Relaxed crystal structures

BaLa2Te4 (Fd-3m), relaxed in HSE06:
{"group": "Fd-3m", "origin": 2, "cell": {"a": 13.75}, "sites": [["Ba", "8a", 0.125, 0.125, 0.125], ["La", "16d", 0.5, 0.5, 0.5], ["Te", "32e", 0.2649, 0.2649, 0.2649]]}

BaLa2Se4 (I-42d), relaxed in HSE06:
{"group": "I-42d", "cell": {"a": 9.286, "c": 9.24}, "sites": [["Ba", "4a", 0, 0, 0], ["La", "8d", 0.3744, 0.25, 0.125], ["Se", "16e", 0.0775, 0.1692, 0.3112]]}

BaLaSbTe (R3m), relaxed in HSE06:
{"group": "R3m", "cell": {"a": 4.769, "c": 23.886}, "sites": [["Ba", "3a", 0, 0, 0], ["La", "3a", 0, 0, 0.4931], ["Sb", "3a", 0, 0, 0.756], ["Te", "3a", 0, 0, 0.2401]]}

BaLaSbSe (R3m), relaxed in HSE06:
{"group": "R3m", "cell": {"a": 4.642, "c": 23.122}, "sites": [["Ba", "3a", 0, 0, 0], ["La", "3a", 0, 0, 0.5027], ["Sb", "3a", 0, 0, 0.7602], ["Se", "3a", 0, 0, 0.244]]}

BaLaSbSe (P4/mmm), relaxed in HSE06:
{"group": "P4/mmm", "cell": {"a": 4.628, "c": 6.682}, "sites": [["La", "1a", 0, 0, 0], ["Sb", "1c", 0.5, 0.5, 0], ["Se", "1b", 0, 0, 0.5], ["Ba", "1d", 0.5, 0.5, 0.5]]}

BaLa2GeTe2 (P-3m1), relaxed in HSE06:
{"group": "P-3m1", "cell": {"a": 4.614, "c": 11.686}, "sites": [["Ge", "1a", 0, 0, 0], ["La", "2d", "1/3", "2/3", 0.1399], ["Te", "2d", "1/3", "2/3", 0.6864], ["Ba", "1b", 0, 0, 0.5]]}

BaLa2GeSe2 (P-3m1), relaxed in HSE06:
{"group": "P-3m1", "cell": {"a": 4.476, "c": 11.064}, "sites": [["Ge", "1a", 0, 0, 0], ["La", "2d", "1/3", "2/3", 0.1517], ["Se", "2d", "1/3", "2/3", 0.6801], ["Ba", "1b", 0, 0, 0.5]]}

Ba2LaAs2I (P-3m1), relaxed in HSE06:
{"group": "P-3m1", "cell": {"a": 4.62, "c": 12.069}, "sites": [["La", "1a", 0, 0, 0], ["As", "2d", "1/3", "2/3", 0.1416], ["Ba", "2d", "1/3", "2/3", 0.7125], ["I", "1b", 0, 0, 0.5]]}

Ba2LaAs2Br (P-3m1), relaxed in HSE06:
{"group": "P-3m1", "cell": {"a": 4.589, "c": 11.624}, "sites": [["La", "1a", 0, 0, 0], ["As", "2d", "1/3", "2/3", 0.1479], ["Ba", "2d", "1/3", "2/3", 0.6996], ["Br", "1b", 0, 0, 0.5]]}

Ba2LaAs2Cl (P-3m1), relaxed in HSE06:
{"group": "P-3m1", "cell": {"a": 4.566, "c": 11.328}, "sites": [["La", "1a", 0, 0, 0], ["As", "2d", "1/3", "2/3", 0.1524], ["Ba", "2d", "1/3", "2/3", 0.6904], ["Cl", "1b", 0, 0, 0.5]]}

Ba2LaAs2Cl (P-3m1), relaxed in PBEsol:
{"group": "P-3m1", "cell": {"a": 4.505, "c": 11.123}, "sites": [["La", "1a", 0, 0, 0], ["As", "2d", "1/3", "2/3", 0.1527], ["Ba", "2d", "1/3", "2/3", 0.6866], ["Cl", "1b", 0, 0, 0.5]]}

Ba2LaAs2Cl (Pmmn), relaxed in HSE06:
{"group": "Pmmn", "origin": 2, "cell": {"a": 4.57, "b": 6.42, "c": 13.965}, "sites": [["La", "2a", 0.25, 0.25, 0.0793], ["As", "2b", 0.25, 0.75, 0.0664], ["Ba", "2a", 0.25, 0.25, 0.773], ["As", "2b", 0.25, 0.75, 0.7553], ["Ba", "2a", 0.25, 0.25, 0.3969], ["Cl", "2b", 0.25, 0.75, 0.4254]]}
